Relaxed point defects in BaTi6O13 (P-1)

Each is one defect in a periodic cell, named by the atoms that it adds and removes. Nearby atoms may have rearranged, and its site needn't be the most stable one. Unless it was free, the lattice is the bulk crystal's, which may come from another functional.

Al in place of one Ti atom (AlBa6O78Ti35, charge +3), loosely relaxed in r2SCAN:
120
Lattice="-4.865 1.95 9.3231 -6.4696 4.5914 -9.3515 -11.1079 -6.6415 -0.0006" pbc="T T T"
Ba -15.778 -1.497 -8.064
O -13.565 0.19 -8.028
Ti -8.54 2.62 -7.038
Ti -13.078 1.85 -6.768
O -7.723 4.289 -6.009
O -12.009 0.518 -5.911
O -14.736 1.439 -5.869
O -7.265 1.488 -5.858
O -5.081 3.459 -5.839
O -14.084 -1.321 -5.739
O -16.798 -0.419 -5.658
O -9.93 2.404 -5.71
O -9.351 -0.405 -5.59
Ti -14.452 -2.83 -4.668
Ti -17.474 -2.133 -4.741
Ti -7.537 0.009 -4.662
Ti -10.589 0.781 -4.677
Ti -10.93 3.727 -4.722
Ti -14.979 0.001 -4.625
O -15.701 -1.675 -3.773
O -18.391 -0.763 -3.69
O -11.49 2.136 -3.66
O -4.046 2.174 -3.651
O -10.952 -0.749 -3.606
O -16.302 1.101 -3.567
O -8.867 1.115 -3.52
O -6.745 3.142 -3.486
O -9.439 4.047 -3.465
O -13.04 -2.579 -3.435
O -13.653 0.243 -3.362
O -6.238 0.304 -3.351
Al -19.975 -0.997 -3.021
Ti -12.058 -3.958 -2.573
Ti -8.435 2.642 -2.634
Ti -12.898 1.957 -2.301
Ti -5.439 1.967 -2.338
Ti -12.674 -1.025 -2.179
Ti -5.269 -1.02 -2.184
O -12.049 0.563 -1.359
O -4.631 0.573 -1.376
O -10.796 -4.849 -1.335
O -11.479 -2.289 -1.31
O -19.492 0.274 -1.335
O -14.591 1.814 -1.319
O -7.185 1.97 -1.296
O -12.297 3.379 -1.274
O -7.905 4.561 -1.269
O -8.485 -3.498 -1.179
O -16.002 -3.307 -1.214
Ba -9.268 -0.553 -1.193
Ba -16.652 -0.49 -1.231
O -13.251 -4.147 -1.094
O -20.122 -1.086 -1.143
O -17.067 2.404 -1.121
O -9.621 2.513 -1.112
O -14.036 -1.405 -1.035
O -6.629 -1.4 -1.049
Ti -14.537 -3.093 -0.174
Ti -7.01 -3.12 -0.196
Ti -10.979 3.22 -0.002
Ti -11.599 -3.593 0.18
Ti -15.416 2.971 0.162
Ti -8.026 2.819 0.268
O -12.01 -5.314 1.005
O -15.855 1.274 1.012
O -9.355 3.964 1.006
O -12.85 -2.579 1.099
O -5.36 -2.536 1.087
O -8.444 1.244 1.086
O -10.08 -3.4 1.173
Ba -13.256 0.316 1.213
Ba -5.69 0.404 1.211
O -13.912 3.203 1.152
O -6.508 3.221 1.186
O -11.667 4.656 1.212
O -14.593 -4.441 1.308
O -15.317 -1.925 1.285
O -7.832 -1.896 1.287
O -17.867 -0.649 1.347
O -11.105 2.016 1.318
O -10.395 -0.665 1.387
O -2.908 -0.587 1.375
Ti -17.216 0.915 2.166
Ti -2.247 0.996 2.168
Ti -17.043 -2.051 2.268
Ti -9.488 -2.067 2.287
Ti -9.831 0.817 2.331
Ti -14.122 -2.79 2.609
Ti -10.479 3.874 2.623
O -16.25 -0.369 3.345
O -13.01 -4.118 3.42
O -8.786 -0.355 3.383
O -9.417 2.519 3.394
O -15.785 -3.184 3.47
O -13.614 -1.241 3.542
O -6.118 -1.177 3.516
O -18.437 -2.252 3.623
O -10.942 -2.204 3.627
O -11.478 0.64 3.627
O -4.025 0.697 3.614
O -6.749 1.602 3.719
Ti -11.466 -3.783 4.524
Ti -14.92 -0.087 4.59
Ti -5.013 1.996 4.626
Ti -7.979 2.789 4.638
Ti -7.416 -0.067 4.679
Ti -11.949 -0.922 4.755
O -13.095 0.295 5.606
O -5.638 0.332 5.588
O -12.516 -2.547 5.688
O -8.355 1.244 5.705
O -17.372 -3.539 5.792
O -7.684 -1.53 5.846
O -14.684 -4.369 5.918
O -15.19 -1.57 5.851
O -10.447 -0.617 5.9
Ti -9.345 -1.937 6.725
Ti -14.088 -2.683 6.89
O -8.895 -0.27 8.008
Ba -6.712 1.48 8.119

Al in place of one Ti atom (AlBa6O78Ti35, atomic moments summing to 0.8 μB), loosely relaxed in r2SCAN:
120
Lattice="-4.865 1.95 9.3231 -6.4696 4.5914 -9.3515 -11.1079 -6.6415 -0.0006" pbc="T T T"
Ba -15.826 -1.624 -8.163
O -13.529 0.256 -8.006
Ti -8.514 2.616 -7.039
Al -13.062 1.841 -6.792
O -7.744 4.291 -6.001
O -12.03 0.574 -5.913
O -14.663 1.391 -5.934
O -7.258 1.472 -5.863
O -14.082 -1.336 -5.758
O -5.094 3.433 -5.842
O -9.917 2.399 -5.705
O -16.819 -0.424 -5.626
O -9.346 -0.395 -5.607
Ti -17.507 -2.094 -4.72
Ti -15.003 0.018 -4.684
Ti -7.551 0.029 -4.659
Ti -10.605 0.785 -4.737
Ti -10.933 3.72 -4.72
Ti -14.504 -2.884 -4.649
O -15.698 -1.691 -3.771
O -4.025 2.153 -3.666
O -18.415 -0.782 -3.636
O -10.937 -0.756 -3.615
O -11.501 2.116 -3.645
O -16.313 1.09 -3.549
O -8.836 1.12 -3.541
O -6.685 3.089 -3.518
O -9.433 4.013 -3.461
O -13.047 -2.608 -3.441
O -13.676 0.228 -3.381
O -6.182 0.275 -3.395
Ti -8.362 2.683 -2.652
Ti -11.959 -3.952 -2.602
Ti -5.155 -0.983 -2.251
Ti -12.929 1.895 -2.336
Ti -5.449 1.957 -2.331
Ti -20.187 -1.103 -2.219
Ti -12.708 -1.066 -2.191
O -19.543 0.483 -1.395
O -12.076 0.514 -1.379
O -4.563 0.574 -1.397
O -10.759 -4.795 -1.304
O -11.482 -2.269 -1.32
O -14.643 1.777 -1.305
O -7.139 1.825 -1.33
O -7.86 4.343 -1.338
O -15.99 -3.322 -1.214
O -8.508 -3.27 -1.198
Ba -16.752 -0.512 -1.187
Ba -9.296 -0.44 -1.223
O -12.377 3.266 -1.211
O -13.225 -4.14 -1.102
O -6.585 -1.279 -1.088
O -17.115 2.491 -1.092
O -9.606 2.466 -1.123
O -10.443 5.199 -1.06
O -14.07 -1.407 -1.04
Ti -14.5 -3.117 -0.191
Ti -7.02 -2.878 -0.24
Ti -10.88 3.49 -0.211
Ti -7.95 2.986 0.141
Ti -11.562 -3.599 0.178
Ti -15.483 3.011 0.197
O -12.008 -5.306 1.024
O -8.387 1.297 1.006
O -12.84 -2.574 1.083
O -5.379 -2.51 1.133
O -15.998 1.322 1.061
O -9.219 4.026 1.061
O -10.062 -3.394 1.18
Ba -13.228 0.412 1.188
Ba -5.72 0.403 1.202
O -13.956 3.188 1.181
O -6.456 3.219 1.159
O -14.591 -4.446 1.296
O -15.304 -1.92 1.294
O -7.788 -1.89 1.306
O -10.968 2.149 1.281
O -11.672 4.683 1.273
O -17.865 -0.656 1.407
O -10.37 -0.644 1.354
O -2.896 -0.592 1.362
Ti -9.759 0.943 2.156
Ti -2.268 0.988 2.176
Ti -17.02 -2.089 2.299
Ti -9.478 -2.022 2.292
Ti -17.21 0.832 2.359
Ti -14.099 -2.759 2.59
Ti -10.46 3.83 2.574
O -8.765 -0.351 3.344
O -13.015 -4.108 3.42
O -16.22 -0.392 3.381
O -9.387 2.486 3.403
O -15.756 -3.194 3.477
O -13.579 -1.223 3.51
O -6.123 -1.228 3.518
O -18.412 -2.266 3.627
O -10.905 -2.226 3.634
O -11.498 0.649 3.582
O -4.02 0.679 3.591
O -6.736 1.571 3.718
Ti -11.56 -3.844 4.64
Ti -7.392 -0.149 4.58
Ti -7.939 2.728 4.643
Ti -11.846 -0.889 4.65
Ti -14.838 -0.102 4.687
Ti -4.917 1.987 4.685
O -13.083 0.29 5.586
O -5.613 0.323 5.584
O -12.505 -2.502 5.681
O -8.334 1.219 5.714
O -17.342 -3.546 5.797
O -15.166 -1.578 5.837
O -7.713 -1.55 5.846
O -10.429 -0.612 5.89
O -14.684 -4.386 5.958
Ti -9.357 -1.959 6.765
Ti -13.904 -2.721 7.016
O -8.879 -0.272 8.028
Ba -6.631 1.478 8.106

Al in place of one Ti atom (AlBa6O78Ti35, charge +2, atomic moments summing to 0.9 μB), loosely relaxed in r2SCAN:
120
Lattice="-4.865 1.95 9.3231 -6.4696 4.5914 -9.3515 -11.1079 -6.6415 -0.0006" pbc="T T T"
Ba -15.764 -1.545 -8.132
O -13.575 0.186 -8.045
Ti -8.526 2.629 -7.036
Ti -13.078 1.866 -6.749
O -7.724 4.286 -6.016
O -12.007 0.52 -5.92
O -14.737 1.435 -5.865
O -7.268 1.484 -5.862
O -5.092 3.465 -5.832
O -14.095 -1.325 -5.741
O -9.916 2.42 -5.715
O -16.819 -0.42 -5.643
O -9.349 -0.388 -5.597
Ti -14.459 -2.844 -4.664
Ti -17.498 -2.113 -4.728
Ti -7.547 0.018 -4.66
Ti -10.578 0.779 -4.694
Ti -10.865 3.759 -4.682
Ti -14.99 -0.011 -4.627
O -15.707 -1.673 -3.768
O -18.423 -0.769 -3.667
O -11.473 2.147 -3.656
O -4.053 2.175 -3.66
O -10.956 -0.741 -3.619
O -16.313 1.101 -3.555
O -8.859 1.127 -3.531
O -6.741 3.147 -3.467
O -9.389 4.098 -3.464
O -13.046 -2.586 -3.437
O -13.655 0.25 -3.376
O -6.235 0.299 -3.354
Al -19.982 -0.89 -2.804
Ti -11.985 -3.952 -2.608
Ti -8.436 2.655 -2.626
Ti -12.882 1.962 -2.311
Ti -5.436 1.972 -2.343
Ti -12.683 -1.03 -2.19
Ti -5.25 -1.011 -2.188
O -19.528 0.462 -1.561
O -12.059 0.558 -1.371
O -4.608 0.58 -1.384
O -10.772 -4.815 -1.323
O -11.478 -2.268 -1.314
O -14.593 1.819 -1.318
O -7.173 1.941 -1.297
O -12.27 3.37 -1.262
O -16.006 -3.299 -1.22
O -8.509 -3.313 -1.182
Ba -16.711 -0.482 -1.227
Ba -9.275 -0.544 -1.198
O -8.097 4.455 -1.178
O -13.232 -4.132 -1.1
O -17.075 2.431 -1.126
O -9.614 2.417 -1.095
O -9.366 5.112 -1.108
O -14.053 -1.394 -1.049
O -6.596 -1.364 -1.027
Ti -14.518 -3.095 -0.201
Ti -7 -3.086 -0.181
Ti -10.928 3.238 -0.01
Ti -11.591 -3.587 0.165
Ti -15.411 2.98 0.156
Ti -8.002 2.76 0.291
O -12.003 -5.313 1
O -15.865 1.281 1.003
O -12.849 -2.571 1.085
O -5.362 -2.533 1.09
O -8.419 1.187 1.108
O -13.911 3.214 1.149
O -9.294 3.88 1.1
O -10.077 -3.417 1.179
Ba -13.265 0.329 1.195
Ba -5.652 0.383 1.224
O -6.485 3.204 1.182
O -11.623 4.661 1.216
O -14.585 -4.439 1.294
O -15.319 -1.92 1.276
O -7.828 -1.889 1.304
O -17.873 -0.65 1.334
O -11.094 2.01 1.294
O -10.403 -0.679 1.393
O -2.89 -0.584 1.36
Ti -17.226 0.919 2.158
Ti -2.242 1.005 2.16
Ti -17.038 -2.053 2.266
Ti -9.496 -2.081 2.29
Ti -9.833 0.807 2.333
Ti -14.124 -2.777 2.589
Ti -10.463 3.87 2.641
O -16.256 -0.365 3.334
O -13.013 -4.108 3.41
O -8.795 -0.366 3.398
O -9.436 2.488 3.429
O -15.789 -3.178 3.452
O -13.612 -1.228 3.519
O -6.112 -1.181 3.524
O -18.444 -2.254 3.612
O -10.941 -2.214 3.631
O -11.485 0.644 3.609
O -4.028 0.692 3.591
O -6.768 1.592 3.715
Ti -11.497 -3.79 4.543
Ti -14.927 -0.114 4.603
Ti -4.973 2.01 4.641
Ti -7.97 2.767 4.636
Ti -11.934 -0.904 4.731
Ti -7.398 -0.071 4.661
O -13.096 0.302 5.59
O -5.624 0.335 5.587
O -12.518 -2.509 5.668
O -8.343 1.237 5.716
O -17.374 -3.532 5.785
O -15.197 -1.563 5.821
O -14.725 -4.367 5.887
O -7.678 -1.526 5.85
O -10.445 -0.611 5.899
Ti -9.339 -1.937 6.722
Ti -13.962 -2.673 6.995
O -8.88 -0.263 8.013
Ba -6.696 1.49 8.108

Al in place of one Ti atom (AlBa12O156Ti71, charge -1), loosely relaxed in r2SCAN:
240
Lattice="6.243 8.5915 9.3237 -2.8426 11.1996 -9.3606 -14.9617 -0.0667 -0.0193" pbc="T T T"
Ba -16.016 11.568 -8.231
Ba -8.555 11.637 -8.169
O -13.218 10.589 -8.001
O -5.742 10.621 -8.001
Ti -12.585 12.167 -7.191
Ti -5.105 12.196 -7.189
Ti -12.369 9.197 -7.059
Ti -4.884 9.238 -7.054
Ti -16.953 8.414 -6.813
Ti -9.464 8.476 -6.769
O -11.602 10.878 -6.009
O -4.127 10.906 -6.006
O -15.848 7.103 -5.941
O -8.378 7.132 -5.934
O -11.114 8.052 -5.879
O -3.642 8.09 -5.87
O -12.229 13.712 -5.947
O -4.752 13.739 -5.945
O -8.95 10.022 -5.849
O -1.472 10.04 -5.847
O -14.334 11.853 -5.776
O -6.858 11.891 -5.766
O -13.771 8.982 -5.731
O -6.296 9.019 -5.725
O -9.574 12.796 -5.641
O -2.093 12.824 -5.638
Ti -11.389 6.59 -4.674
Ti -3.905 6.628 -4.668
Ti -14.403 7.355 -4.725
Ti -6.924 7.397 -4.715
Ti -14.733 10.319 -4.706
Ti -7.244 10.361 -4.688
Ti -10.264 11.129 -4.732
Ti -2.772 11.149 -4.741
Ti -7.767 13.21 -4.679
Ti -0.277 13.234 -4.678
Ti -10.774 13.98 -4.725
Ti -3.297 13.997 -4.724
O -12.075 4.923 -3.76
O -4.602 4.96 -3.75
O -8.449 11.536 -3.774
O -0.969 11.566 -3.77
O -7.877 8.735 -3.678
O -0.392 8.766 -3.666
O -11.168 12.444 -3.652
O -11.719 15.318 -3.688
O -4.248 15.34 -3.69
O -14.793 5.826 -3.64
O -7.316 5.864 -3.635
O -12.696 7.699 -3.555
O -3.685 12.466 -3.649
O -9.069 14.317 -3.572
O -1.594 14.34 -3.56
O -6.904 16.271 -3.551
O -5.221 7.733 -3.548
O -10.536 9.666 -3.531
O -3.053 9.697 -3.524
O -13.277 10.586 -3.477
O -5.791 10.619 -3.467
O 0.572 16.308 -3.529
O -10.046 6.845 -3.394
O -2.562 6.878 -3.385
O -13.904 13.417 -3.417
O -6.416 13.451 -3.408
Ti -12.191 9.248 -2.641
Ti -4.703 9.278 -2.632
Ti -8.57 15.881 -2.642
Ti -1.076 15.885 -2.641
Ti -9.284 8.514 -2.354
Ti -13.127 15.111 -2.358
Ti -5.665 15.124 -2.364
Ti -1.799 8.546 -2.346
Ti -9.072 5.552 -2.208
Ti -1.582 5.585 -2.202
Ti -12.924 12.134 -2.234
Ti -5.435 12.164 -2.223
O -8.435 7.132 -1.4
O -0.949 7.165 -1.392
O -11.704 10.923 -1.355
O -12.287 13.708 -1.423
O -4.803 13.741 -1.415
O -7.358 15.009 -1.363
O -8.082 17.529 -1.391
O -0.596 17.562 -1.354
O -14.62 1.774 -1.326
O -7.133 1.823 -1.319
O -7.85 4.346 -1.333
O -0.363 4.375 -1.326
O -10.989 8.4 -1.34
O -3.508 8.428 -1.333
O -4.219 10.953 -1.347
Ba -9.472 12.716 -1.255
O 0.111 15.033 -1.343
O -12.356 3.238 -1.203
O -4.878 3.31 -1.212
Ba -13.095 6.071 -1.247
Ba -5.619 6.113 -1.235
O -8.733 9.886 -1.231
O -1.252 9.917 -1.22
Ba -1.991 12.724 -1.24
O -12.6 16.466 -1.247
O -5.105 16.493 -1.241
O -10.643 18.392 -1.155
O -9.595 2.471 -1.11
O -2.114 2.507 -1.105
O -10.437 5.202 -1.061
O -2.947 5.24 -1.05
O -13.453 9.051 -1.132
O -5.97 9.085 -1.125
O -6.803 11.817 -1.073
O 0.675 11.849 -1.06
O -9.82 15.667 -1.146
O -2.345 15.693 -1.134
O -3.181 18.425 -1.08
Ti -11.05 16.84 -0.323
Ti -10.876 3.496 -0.203
Ti -3.383 3.532 -0.203
Ti -7.242 10.116 -0.22
Ti 0.239 10.147 -0.207
Ti -3.616 16.725 -0.229
Ti -11.788 9.597 0.142
Ti -0.684 16.231 0.14
Ti -8.161 16.27 0.081
Ti -7.942 3.015 0.164
Ti -0.454 3.04 0.17
Ti -4.313 9.624 0.152
O -8.376 1.315 1.018
O -0.895 1.342 1.025
O -12.229 7.891 0.994
O -4.752 7.92 1.002
O -8.583 14.517 0.961
O -1.122 14.528 0.996
O -9.428 17.258 1.033
O -1.954 17.261 1.048
O -9.207 4.046 1.073
O -1.727 4.075 1.075
O -5.583 10.653 1.055
O 1.897 10.689 1.068
O -6.67 16.444 1.13
O -6.447 3.243 1.175
O 1.032 3.276 1.183
Ba -9.562 7.02 1.189
Ba -2.081 7.048 1.189
O -10.303 9.827 1.156
O -2.823 9.849 1.167
Ba -5.953 13.643 1.167
Ba 1.577 13.68 1.181
O 0.805 16.458 1.153
O -10.958 2.171 1.291
O -3.479 2.207 1.296
O -11.672 4.698 1.275
O -4.19 4.733 1.283
O -6.751 5.995 1.343
O -7.334 8.783 1.275
O 0.148 8.816 1.289
O -8.043 11.31 1.263
O -0.568 11.338 1.277
O -10.593 12.577 1.32
O -3.124 12.601 1.338
O -11.158 15.374 1.287
O -3.705 15.392 1.269
O -4.412 17.919 1.259
O 3.056 17.962 1.252
O 0.732 6.03 1.355
Ti -9.945 14.183 2.096
Ti -2.489 14.18 2.144
Ti -6.121 7.574 2.154
Ti 1.369 7.608 2.165
Ti -5.9 4.614 2.297
Ti 1.582 4.645 2.307
Ti -9.753 11.207 2.282
Ti -2.277 11.22 2.293
Ti -10.47 3.856 2.579
Ti -2.994 3.883 2.579
Ti -6.852 10.462 2.565
Ti 0.632 10.495 2.574
O -5.138 6.281 3.335
O 2.345 6.315 3.349
O -8.982 12.853 3.321
O -1.511 12.889 3.333
O -5.764 9.117 3.395
O 1.717 9.152 3.408
O -12.126 3.432 3.466
O -4.645 3.463 3.471
O -9.961 5.395 3.495
O -2.485 5.43 3.5
O -8.493 10.038 3.458
O -1.022 10.069 3.468
O -6.33 12.003 3.483
O 1.144 12.039 3.494
O -7.298 4.404 3.629
O 0.173 4.427 3.629
O -7.863 7.263 3.578
O -0.392 7.297 3.59
O -11.159 10.972 3.603
O -3.681 10.996 3.616
O -4.237 13.869 3.574
O 3.237 13.905 3.59
O -10.591 8.165 3.695
O -3.113 8.199 3.723
O -6.953 14.775 3.693
O 0.522 14.809 3.7
Ti -11.266 6.502 4.603
Ti -3.802 6.529 4.62
Ti -4.325 9.373 4.632
Ti 3.184 9.407 4.622
Ti -7.654 13.091 4.602
Ti -0.168 13.14 4.61
Ti -8.23 5.751 4.685
Ti -0.78 5.762 4.671
Ti -8.739 8.587 4.688
Ti -1.298 8.61 4.672
Ti -4.633 12.335 4.656
Ti 2.852 12.375 4.665
O -9.461 6.913 5.565
O -1.987 6.939 5.58
O -4.746 7.836 5.703
O 2.783 7.881 5.707
O -5.257 10.712 5.661
O 2.221 10.748 5.667
O -10.077 9.681 5.773
O -2.611 9.708 5.792
O -7.92 11.633 5.793
O -0.442 11.679 5.812
O -6.797 6.048 5.905
O 0.675 6.029 5.886
O -7.409 8.773 5.941
O 0.048 8.862 5.947
O -3.175 12.6 5.872
O 4.305 12.634 5.883
Ti -9.548 11.229 6.688
Ti -2.092 11.254 6.71
Al -6.402 7.527 7.014
Ti -6.641 10.416 7.016
Ti 0.817 10.531 6.987
Ti 1.03 7.571 7.131
O -5.824 9.052 7.896
O 1.664 9.149 7.94
Ba -3.056 8.088 8.093
Ba 4.49 8.141 8.093

Bi in place of one Ti atom (Ba6BiO78Ti35, charge +1), loosely relaxed in r2SCAN:
120
Lattice="-4.865 1.95 9.3231 -6.4696 4.5914 -9.3515 -11.1079 -6.6415 -0.0006" pbc="T T T"
Ba -15.822 -1.572 -8.111
O -13.576 0.199 -8.035
Ti -8.528 2.623 -7.025
Ti -13.098 1.839 -6.752
O -7.75 4.296 -5.98
O -12.01 0.508 -5.923
O -14.746 1.437 -5.864
O -7.275 1.471 -5.838
O -5.105 3.434 -5.815
O -14.111 -1.33 -5.746
O -9.933 2.387 -5.708
O -16.838 -0.437 -5.613
O -9.354 -0.408 -5.61
Ti -14.479 -2.853 -4.67
Ti -17.492 -2.138 -4.731
Ti -7.53 0.007 -4.654
Ti -10.566 0.77 -4.692
Ti -10.928 3.721 -4.717
Ti -15.021 -0.02 -4.649
O -15.703 -1.693 -3.757
O -11.521 2.109 -3.672
O -4.016 2.157 -3.654
O -18.412 -0.776 -3.614
O -10.957 -0.76 -3.629
O -16.329 1.09 -3.556
O -8.859 1.073 -3.523
O -6.678 3.062 -3.512
O -9.407 3.899 -3.493
O -13.043 -2.605 -3.447
O -13.683 0.224 -3.376
O -6.192 0.264 -3.374
Ti -11.982 -3.965 -2.605
Ti -8.281 2.551 -2.589
Bi -20.133 -1.069 -2.299
Ti -12.915 1.886 -2.339
Ti -5.396 1.933 -2.333
Ti -12.684 -1.068 -2.2
Ti -5.216 -1.03 -2.195
O -12.054 0.512 -1.391
O -4.564 0.546 -1.388
O -10.761 -4.767 -1.313
O -11.481 -2.267 -1.314
O -19.524 0.639 -1.337
O -14.631 1.772 -1.33
O -7.132 1.769 -1.303
O -7.717 4.293 -1.3
O -15.99 -3.344 -1.204
O -8.516 -3.2 -1.188
Ba -16.659 -0.507 -1.219
Ba -9.267 -0.51 -1.201
O -12.378 3.25 -1.211
O -13.227 -4.144 -1.105
O -17.09 2.442 -1.127
O -9.588 2.536 -1.113
O -14.053 -1.414 -1.048
O -6.565 -1.36 -1.025
O -10.533 5.247 -0.944
Ti -14.498 -3.11 -0.195
Ti -6.984 -3.065 -0.174
Ti -10.902 3.498 -0.191
Ti -11.568 -3.598 0.174
Ti -15.41 2.972 0.152
Ti -7.958 3 0.213
O -12.011 -5.3 1.023
O -15.862 1.271 1.001
O -8.397 1.296 1.02
O -12.843 -2.572 1.083
O -5.363 -2.54 1.082
O -9.206 4.035 1.103
O -10.073 -3.374 1.185
Ba -13.181 0.393 1.191
Ba -5.714 0.419 1.178
O -13.931 3.203 1.169
O -6.445 3.212 1.194
O -14.588 -4.439 1.301
O -15.304 -1.914 1.277
O -7.817 -1.871 1.307
O -17.858 -0.653 1.336
O -10.968 2.17 1.303
O -11.684 4.682 1.302
O -10.385 -0.626 1.365
O -2.904 -0.588 1.377
Ti -17.227 0.919 2.151
Ti -9.764 0.95 2.182
Ti -2.266 0.995 2.173
Ti -17.014 -2.039 2.286
Ti -9.509 -2.006 2.295
Ti -14.107 -2.764 2.58
Ti -10.492 3.831 2.585
O -16.252 -0.371 3.333
O -13.02 -4.109 3.422
O -8.774 -0.336 3.36
O -9.404 2.49 3.424
O -15.767 -3.181 3.464
O -13.596 -1.222 3.504
O -6.114 -1.186 3.515
O -18.428 -2.26 3.613
O -10.938 -2.229 3.626
O -11.494 0.649 3.587
O -4.017 0.683 3.603
O -6.739 1.581 3.715
Ti -11.543 -3.799 4.588
Ti -14.909 -0.108 4.597
Ti -7.443 -0.088 4.637
Ti -4.981 1.99 4.623
Ti -7.954 2.773 4.63
Ti -11.896 -0.875 4.675
O -13.087 0.285 5.58
O -5.59 0.327 5.596
O -12.509 -2.497 5.673
O -8.33 1.228 5.707
O -17.362 -3.541 5.785
O -15.183 -1.557 5.828
O -7.696 -1.545 5.832
O -14.72 -4.281 5.899
O -10.432 -0.616 5.884
Ti -9.349 -1.958 6.718
Ti -13.929 -2.557 7.009
O -8.863 -0.294 8.004
Ba -6.668 1.487 8.114

Bi in place of one Ti atom (Ba6BiO78Ti35, charge -1), loosely relaxed in r2SCAN:
120
Lattice="-4.865 1.95 9.3231 -6.4696 4.5914 -9.3515 -11.1079 -6.6415 -0.0006" pbc="T T T"
Ba -15.83 -1.66 -8.176
O -13.595 0.218 -8.022
Ti -8.546 2.627 -7.017
Ti -13.035 1.934 -6.842
O -7.809 4.242 -5.982
O -14.018 -1.622 -5.903
O -12.136 0.53 -5.863
O -7.305 1.456 -5.857
O -5.137 3.397 -5.828
O -17.009 -0.481 -5.672
O -9.969 2.368 -5.714
O -9.403 -0.388 -5.611
Ti -14.519 -2.938 -4.668
Ti -17.524 -2.126 -4.721
Bi -14.924 0.082 -4.74
Ti -10.606 0.764 -4.685
Ti -10.879 3.74 -4.664
Ti -7.571 -0.014 -4.635
O -15.764 -1.844 -3.746
O -4.016 2.079 -3.658
O -18.455 -0.812 -3.608
O -10.937 -0.772 -3.591
O -11.483 2.137 -3.624
O -8.875 1.105 -3.531
O -16.51 1.162 -3.453
O -14.165 2.991 -3.528
O -6.715 3.038 -3.512
O -9.418 3.999 -3.451
O -13.07 -2.6 -3.398
O -6.205 0.261 -3.396
O -13.447 0.26 -3.165
Ti -11.998 -3.953 -2.611
Ti -8.35 2.645 -2.615
Ti -12.854 1.858 -2.256
Ti -5.443 1.931 -2.341
Ti -20.163 -1.094 -2.223
Ti -5.196 -1.026 -2.233
Ti -12.618 -1.057 -2.097
O -19.537 0.485 -1.411
O -4.585 0.545 -1.395
O -10.773 -4.825 -1.303
O -11.416 -2.309 -1.277
O -14.599 1.784 -1.289
O -7.14 1.802 -1.318
O -7.842 4.338 -1.329
O -15.978 -3.352 -1.215
O -8.522 -3.311 -1.227
Ba -16.714 -0.54 -1.236
Ba -9.219 -0.485 -1.215
O -11.966 0.527 -1.235
O -12.367 3.319 -1.181
O -13.221 -4.151 -1.087
O -6.579 -1.389 -1.119
O -17.072 2.433 -1.083
O -9.601 2.481 -1.103
O -10.42 5.221 -1.05
O -14.031 -1.41 -0.998
Ti -14.496 -3.115 -0.189
Ti -7.041 -3.047 -0.222
Ti -10.872 3.522 -0.203
Ti -11.554 -3.63 0.182
Ti -15.423 2.937 0.174
Ti -7.95 3.032 0.165
O -12.007 -5.331 1.04
O -5.338 -2.479 1.047
O -8.379 1.325 1.003
O -12.824 -2.6 1.101
O -7.823 -1.812 1.149
O -15.871 1.297 1.051
O -9.211 4.051 1.079
O -10.057 -3.394 1.19
Ba -13.2 0.412 1.237
Ba -5.707 0.468 1.171
O -13.931 3.201 1.169
O -6.44 3.23 1.163
O -14.593 -4.453 1.292
O -15.296 -1.932 1.281
O -17.808 -0.674 1.27
O -10.402 -0.567 1.312
O -10.974 2.206 1.299
O -11.689 4.711 1.282
O -2.926 -0.588 1.367
Ti -9.535 -1.96 2.236
Ti -17.292 0.896 2.165
Ti -9.74 0.973 2.154
Ti -2.273 0.979 2.188
Ti -17.001 -2.048 2.294
Ti -14.094 -2.766 2.582
Ti -10.534 3.811 2.58
O -16.238 -0.375 3.329
O -8.779 -0.245 3.327
O -13.081 -4.121 3.441
O -8.223 -2.746 3.364
O -9.409 2.498 3.411
O -15.762 -3.192 3.468
O -13.606 -1.212 3.49
O -6.069 -1.136 3.486
O -18.396 -2.338 3.615
O -10.953 -2.23 3.601
O -11.525 0.651 3.573
O -4.006 0.685 3.613
O -6.713 1.56 3.716
Ti -11.87 -0.906 4.627
Ti -14.912 -0.128 4.624
Ti -7.43 -0.133 4.626
Ti -7.937 2.719 4.605
Ti -11.632 -3.872 4.683
Ti -4.93 1.99 4.668
O -12.59 -2.484 5.638
O -13.107 0.291 5.56
O -5.616 0.311 5.594
O -8.319 1.186 5.707
O -17.342 -3.56 5.804
O -15.209 -1.589 5.82
O -10.435 -0.626 5.86
O -14.692 -4.408 5.962
Ti -9.35 -1.928 6.762
Ti -13.96 -2.734 6.99
O -8.869 -0.296 7.978
Ba -6.643 1.476 8.109
